Relaxed structures: Pnnm CaCl2(010) on Fm-3m MgO(100)

2 cells of CaCl2(010) on 6 of MgO(100), with [001] along [001]; the film is strained by +1.2% and +1.0% in the plane and −1.4% along its normal. The learned potential PET-MAD placed the film on the substrate, for up to three pairs of terminations. DFT then relaxed up to 6 Å on each side of the interface, with the rest of the substrate held and the rest of the film rigid, and the same atoms of each slab alone.

The interface (12 Ca, 24 Cl, 54 Mg and 54 O atoms), relaxed in r2SCAN+rVV10:
144
Lattice="2.9591 2.9591 0 -8.8772 8.8772 0 0 0 51.2" pbc="T T F"
O 1.477 1.479 6.803
Mg -0.003 2.959 6.819
Mg 2.956 2.959 6.819
O -1.482 4.438 6.803
O 1.477 4.438 6.803
Mg -2.962 5.918 6.819
Mg -0.003 5.918 6.819
O -4.441 7.397 6.803
O -1.482 7.398 6.803
Mg -5.921 8.877 6.819
Mg -2.962 8.877 6.819
O -4.441 10.357 6.803
Mg 1.477 1.479 8.907
O -0.003 2.958 8.926
O 2.956 2.958 8.926
Mg -1.482 4.439 8.907
Mg 1.477 4.439 8.907
O -2.962 5.918 8.926
O -0.003 5.918 8.926
Mg -4.441 7.397 8.907
Mg -1.482 7.397 8.907
O -5.921 8.877 8.926
O -2.962 8.877 8.926
Mg -4.441 10.357 8.907
O 1.478 1.479 11.019
Mg -0.002 2.959 11.002
Mg 2.957 2.959 11.002
O -1.481 4.438 11.019
O 1.478 4.438 11.019
Mg -2.961 5.918 11.002
Mg -0.002 5.918 11.002
O -4.44 7.397 11.019
O -1.481 7.397 11.019
Mg -5.92 8.877 11.002
Mg -2.961 8.877 11.002
O -4.44 10.356 11.019
O 0 0 13.102
Mg -1.48 1.48 13.102
Mg 1.48 1.48 13.102
O -2.959 2.959 13.102
O 0 2.959 13.102
Mg -4.439 4.439 13.102
Mg -1.479 4.439 13.102
O -5.918 5.918 13.102
O -2.959 5.918 13.102
Mg -7.398 7.398 13.102
Mg -4.439 7.398 13.102
O -5.918 8.877 13.102
Mg 0 0 15.194
O -1.48 1.48 15.194
O 1.48 1.48 15.194
Mg -2.959 2.959 15.194
Mg 0 2.959 15.194
O -4.439 4.439 15.194
O -1.479 4.439 15.194
Mg -5.918 5.918 15.194
Mg -2.959 5.918 15.194
O -7.398 7.398 15.194
O -4.439 7.398 15.194
Mg -5.918 8.877 15.194
O 0 0 17.287
Mg -1.48 1.48 17.287
Mg 1.48 1.48 17.287
O -2.959 2.959 17.287
O 0 2.959 17.287
Mg -4.439 4.439 17.287
Mg -1.479 4.439 17.287
O -5.918 5.918 17.287
O -2.959 5.918 17.287
Mg -7.398 7.398 17.287
Mg -4.439 7.398 17.287
O -5.918 8.877 17.287
Mg 0 -0.001 19.387
O -1.479 1.481 19.386
O 1.48 1.479 19.386
Mg -2.956 2.962 19.39
Mg 0.001 2.96 19.389
O -4.438 4.439 19.386
O -1.476 4.441 19.387
Mg -2.959 5.918 19.387
O -4.44 7.397 19.386
Mg -5.921 8.875 19.39
Mg -2.96 8.876 19.389
O -4.441 10.354 19.387
O 0 0 21.479
Mg -1.482 1.487 21.492
O -2.954 2.971 21.489
O 0.006 2.958 21.486
Mg -4.436 4.436 21.491
Mg -1.469 4.444 21.497
O -2.959 5.918 21.478
Mg -4.446 7.401 21.493
O -5.93 8.873 21.491
O -2.957 8.871 21.486
Mg -4.444 10.346 21.498
Mg -7.395 10.354 21.491
Mg -0.004 0.006 23.534
Mg -2.964 5.922 23.535
O -1.466 1.472 23.585
O 1.479 1.483 23.65
Mg -2.931 2.968 23.619
Mg 0 2.967 23.584
O -1.466 4.471 23.593
O -4.43 7.384 23.585
Mg -5.926 8.85 23.623
Mg -2.967 8.878 23.584
O -4.47 10.344 23.596
O -1.482 7.397 23.651
Cl -2.126 3.174 26.395
Cl -6.105 8.071 26.392
Ca -1.575 5.641 27.342
Ca -5.612 10.479 27.339
Cl 0.583 1.262 28.142
Cl -4.194 5.365 28.142
Cl -0.318 4.722 29.526
Cl -4.694 9.221 29.523
Ca -0.688 2.171 30.409
Ca -5.103 6.634 30.409
Cl 1.814 2.652 31.463
Cl -2.624 7.091 31.463
Cl -1.885 3.388 32.527
Cl -6.324 7.827 32.527
Ca -1.412 5.874 33.589
Ca -5.85 10.313 33.589
Cl 0.538 0.965 34.646
Cl -3.901 5.404 34.646
Cl -0.2 4.669 35.723
Cl -4.638 9.108 35.723
Ca -0.67 2.179 36.779
Ca -5.109 6.618 36.779
Cl 1.814 2.652 37.842
Cl -2.624 7.091 37.842
Cl -1.885 3.388 38.906
Cl -6.324 7.827 38.906
Ca -1.413 5.875 39.959
Ca -5.851 10.313 39.959
Cl 0.501 1.003 40.952
Cl -3.938 5.442 40.952
Cl -0.278 4.75 42.161
Cl -4.716 9.189 42.161
Ca -0.636 2.145 43.117
Ca -5.074 6.584 43.117
Cl 1.591 2.878 44.378
Cl -2.848 7.317 44.378

The strained slab of Pnnm CaCl2(010) alone (12 Ca and 24 Cl atoms), relaxed in r2SCAN+rVV10:
36
Lattice="2.9591 2.9591 0 -8.8772 8.8772 0 0 0 32" pbc="T T F"
Cl -2.037 3.556 6.813
Cl -6.479 7.996 6.81
Ca -1.31 5.788 8.063
Ca -5.75 10.226 8.062
Cl 0.521 0.998 9.01
Cl -3.919 5.438 9.008
Cl -0.179 4.648 10.229
Cl -4.617 9.086 10.228
Ca -0.61 2.119 11.219
Ca -5.048 6.558 11.218
Cl 1.876 2.594 12.274
Cl -2.563 7.032 12.274
Cl -1.824 3.33 13.339
Cl -6.262 7.768 13.339
Ca -1.35 5.816 14.4
Ca -5.789 10.254 14.4
Cl 0.599 0.907 15.457
Cl -3.839 5.345 15.457
Cl -0.138 4.611 16.534
Cl -4.577 9.049 16.534
Ca -0.609 2.121 17.59
Ca -5.048 6.559 17.59
Cl 1.876 2.594 18.653
Cl -2.563 7.032 18.653
Cl -1.824 3.33 19.718
Cl -6.262 7.768 19.718
Ca -1.351 5.816 20.77
Ca -5.79 10.255 20.77
Cl 0.562 0.945 21.763
Cl -3.877 5.383 21.763
Cl -0.216 4.692 22.972
Cl -4.655 9.13 22.972
Ca -0.574 2.087 23.929
Ca -5.013 6.525 23.929
Cl 1.652 2.82 25.19
Cl -2.786 7.258 25.19
